Relaxed structures: HfTiBr6

The amount of Se in HfTiBr6 was varied, by putting it in place of one Br atom in cells of 24 and 8 atoms. In each cell the atoms and the lattice relaxed.

Se substituting for Br in HfTiBr6 (P-31m), 5.56% Se, spin-polarized, relaxed in r2SCAN+D3(BJ):
24
Lattice="-3.3056 -5.7615 6.2422 6.6707 0 6.2742 -3.3056 5.7615 6.2422" pbc="T T T"
Ti 0.134 0 3.082
Br -2.262 -3.933 4.69
Br 1.045 -1.814 4.737
Br -2.048 0 4.724
Br 4.596 0 4.727
Br 1.045 1.814 4.737
Br -2.262 3.933 4.69
Hf -0.002 0 6.365
Br -1.042 -1.857 7.869
Br 2.144 0 7.859
Br -1.042 1.857 7.869
Ti 0.025 0 9.343
Br 1.095 -1.83 10.867
Br -2.084 0 10.855
Br 1.095 1.83 10.867
Hf 0.028 0 12.423
Hf -6.495 0 12.555
Br -1.03 -1.828 13.968
Br 2.138 0 13.996
Br -1.03 1.828 13.968
Br 2.263 -3.977 14.143
Br 2.263 3.977 14.143
Se -4.521 0 14.155
Ti 0.019 0 15.578

Se substituting for Br in HfTiBr6 (P-31m), 5.56% Se, spin-polarized, relaxed in rVV10 (doubtful):
24
Lattice="-3.2981 -5.728 6.2319 6.6267 0 6.2485 -3.2981 5.728 6.2319" pbc="T T T"
Ti 0.14 0 3
Br -2.242 -3.854 4.656
Br 1.054 -1.842 4.689
Br -2.096 0 4.697
Br 4.505 0 4.658
Br 1.054 1.842 4.689
Br -2.242 3.854 4.656
Hf -0.016 0 6.323
Br 2.161 0 7.843
Br -1.068 -1.88 7.856
Br -1.068 1.88 7.856
Ti 0.012 0 9.355
Br 1.101 -1.874 10.847
Br -2.15 0 10.842
Br 1.101 1.874 10.847
Hf 0.012 0 12.365
Hf -6.511 0 12.53
Br -1.041 -1.838 13.995
Br 2.131 0 14.023
Br -1.041 1.838 13.995
Br 2.2 -3.906 14.1
Se -4.455 0 14.108
Br 2.2 3.906 14.1
Ti 0.01 0 15.623

Se substituting for Br in HfTiBr6 (P-31m), 16.7% Se, spin-polarized, relaxed in r2SCAN+D3(BJ):
8
Lattice="0.0312 0 6.2986 6.6228 0 0.0338 3.3114 5.7296 0.0169" pbc="T T T"
Hf 0.09 0 0.071
Se 2.066 0 1.641
Br 5.504 1.791 1.629
Br 8.816 3.939 1.646
Ti 0.092 0 3.055
Br 4.615 0 4.725
Br 7.675 1.819 4.732
Br 4.364 3.911 4.715

Se substituting for Br in HfTiBr6 (P-31m), 16.7% Se, spin-polarized, relaxed in rVV10 (doubtful):
8
Lattice="0.0156 0 6.2484 6.5934 0 0.0172 3.2967 5.6967 0.0086" pbc="T T T"
Hf 0.054 0 0.038
Se 2.096 0 1.64
Br 5.456 1.809 1.623
Br 8.753 3.888 1.632
Ti 0.12 0 3.046
Br 4.528 0 4.657
Br 7.656 1.866 4.664
Br 4.359 3.831 4.655
